Relaxed surfaces of Ga3F11N2O2 (C2/c)

Miller indices refer to the conventional cell with roughly a = 22.6 Å, b = 5.2 Å, c = 7.3 Å, beta = 90.8°. A slab's termination, or an adsorbate's site, needn't be the most stable one. Unless it was free, the lattice is the bulk crystal's, which may come from another functional.

A (100) slab (22 F, 6 Ga, 4 N and 4 O atoms), relaxed in r2SCAN:
36
Lattice="5.2512 0 0 0 7.3908 0 0 0 24.0853" pbc="T T F"
O 4.954 0.87 6.982
O 0.297 4.565 6.982
F 3.65 3.158 7.92
F 1.601 6.854 7.92
N 5.227 0.681 8.017
N 0.024 4.377 8.017
F 1.18 2.52 8.385
F 4.071 6.215 8.385
F 3.12 1.04 9.505
Ga 2.634 2.886 9.474
F 2.131 4.736 9.505
Ga 2.618 6.581 9.474
F 4.194 3.264 10.497
F 1.057 6.959 10.497
F 1.558 2.634 11.023
F 3.693 6.33 11.023
F 4.812 1.155 12.043
Ga 0 3.003 12.043
F 0.44 4.851 12.043
Ga 0 6.698 12.043
F 3.693 3.371 13.062
F 1.558 7.067 13.062
F 1.057 2.742 13.589
F 4.194 6.437 13.589
F 3.12 1.27 14.58
Ga 2.618 3.12 14.611
F 2.131 4.965 14.58
Ga 2.634 6.815 14.611
F 4.071 3.486 15.701
F 1.18 7.181 15.701
N 5.227 1.629 16.068
N 0.024 5.324 16.068
F 1.601 2.848 16.165
F 3.65 6.543 16.165
O 4.954 1.441 17.104
O 0.297 5.136 17.104
